Relaxed structures: Ag4TiTe4

In Ag4TiTe4, a fraction x of the Te atoms was replaced by S. Every composition used one cell of 9 atoms with 4 of these sites, and the atoms and the lattice relaxed.

Ag4TiTe4 (I-42m), relaxed in B3LYP+SOC:
{"group": "I-42m", "cell": {"a": 6.663, "c": 13.017}, "sites": [["Ag", "4c", 0, 0.5, 0], ["Ag", "4e", 0, 0, 0.2519], ["Te", "8i", 0.2342, 0.2342, 0.8806], ["Ti", "2a", 0, 0, 0]]}

Ag4TiTe3S (Cm), relaxed in PBEsol:
{"group": "Cm", "cell": {"a": 8.648, "b": 8.878, "c": 7.412, "beta": 124.39}, "sites": [["Ag", "2a", 0.2136, 0, 0.5126], ["Ag", "2a", 0.2759, 0.5, 0.507], ["Ag", "4b", 0.2516, 0.2428, 0.9813], ["S", "2a", 0.1197, 0, 0.7789], ["Te", "2a", 0.1236, 0.5, 0.7414], ["Te", "4b", 0.1295, 0.244, 0.2512], ["Ti", "2a", 0.0051, 0, 0.9952]]}

Ag4TiTe3S (Cm), relaxed in r2SCAN:
{"group": "Cm", "cell": {"a": 8.847, "b": 9.064, "c": 7.525, "beta": 124.9}, "sites": [["Ag", "2a", 0.2283, 0, 0.5018], ["Ag", "2a", 0.2875, 0.5, 0.4825], ["Ag", "4b", 0.2474, 0.2564, 0.0181], ["S", "2a", 0.384, 0.5, 0.2177], ["Te", "2a", 0.3696, 0, 0.2573], ["Te", "4b", 0.3705, 0.2605, 0.7499], ["Ti", "2a", 0.4947, 0.5, 0.0048]]}

Ag4TiTe2S2 (C2), relaxed in PBEsol:
{"group": "C2", "cell": {"a": 13.128, "b": 6.083, "c": 6.08, "beta": 115.96}, "sites": [["Ag", "2a", 0, 0.4916, 0], ["Ag", "2b", 0, 0.9658, 0.5], ["Ag", "4c", 0.2433, 0.5188, 0.8051], ["S", "4c", 0.1134, 0.7685, 0.8889], ["Te", "4c", 0.1332, 0.2409, 0.3836], ["Ti", "2a", 0, 0.9861, 0]]}

Ag4TiTe2S2 (C2), relaxed in r2SCAN:
{"group": "C2", "cell": {"a": 13.291, "b": 6.224, "c": 6.199, "beta": 116.32}, "sites": [["Ag", "2a", 0, 0.4896, 0], ["Ag", "2b", 0, 0.9654, 0.5], ["Ag", "4c", 0.2385, 0.5198, 0.8003], ["S", "4c", 0.1124, 0.7737, 0.8939], ["Te", "4c", 0.1326, 0.2358, 0.3783], ["Ti", "2a", 0, 0.9865, 0]]}

Ag4TiTe2S2 (C2), relaxed in B3LYP+SOC:
{"group": "C2", "cell": {"a": 13.654, "b": 6.411, "c": 6.401, "beta": 116.07}, "sites": [["Ag", "2a", 0, 0.4895, 0], ["Ag", "2b", 0, 0.9684, 0.5], ["Ag", "4c", 0.2382, 0.5203, 0.7949], ["S", "4c", 0.1099, 0.7796, 0.8958], ["Te", "4c", 0.1287, 0.2294, 0.3654], ["Ti", "2a", 0, 0.9834, 0]]}

Ag4TiTeS3 (Cm), relaxed in PBEsol:
{"group": "Cm", "cell": {"a": 8.602, "b": 8.329, "c": 7.065, "beta": 126.52}, "sites": [["Ag", "2a", 0.2443, 0, 0.5449], ["Ag", "2a", 0.2773, 0.5, 0.4771], ["Ag", "4b", 0.2327, 0.2517, 0.9793], ["S", "2a", 0.3857, 0.5, 0.226], ["S", "4b", 0.3776, 0.2722, 0.759], ["Te", "2a", 0.3811, 0, 0.2801], ["Ti", "2a", 0.4909, 0.5, 0.9954]]}

Ag4TiTeS3 (Cm), relaxed in r2SCAN:
{"group": "Cm", "cell": {"a": 8.81, "b": 8.514, "c": 7.124, "beta": 127.03}, "sites": [["Ag", "2a", 0.2512, 0, 0.5618], ["Ag", "2a", 0.2644, 0.5, 0.4582], ["Ag", "4b", 0.233, 0.2509, 0.9787], ["S", "2a", 0.392, 0.5, 0.2264], ["S", "4b", 0.3792, 0.2781, 0.7597], ["Te", "2a", 0.3761, 0, 0.2815], ["Ti", "2a", 0.4917, 0.5, 0.9952]]}

Ag4TiS4 (I-42m), relaxed in HSE06:
{"group": "I-42m", "cell": {"a": 6.048, "c": 11.066}, "sites": [["Ag", "4c", 0, 0.5, 0], ["Ag", "4e", 0, 0, 0.2847], ["S", "8i", 0.2179, 0.2179, 0.8782], ["Ti", "2a", 0, 0, 0]]}

Ag4TiS4 (I-42m), relaxed in B3LYP+SOC:
{"group": "I-42m", "cell": {"a": 6.165, "c": 11.396}, "sites": [["Ag", "4c", 0, 0.5, 0], ["Ag", "4e", 0, 0, 0.2818], ["S", "8i", 0.2157, 0.2157, 0.8805], ["Ti", "2a", 0, 0, 0]]}
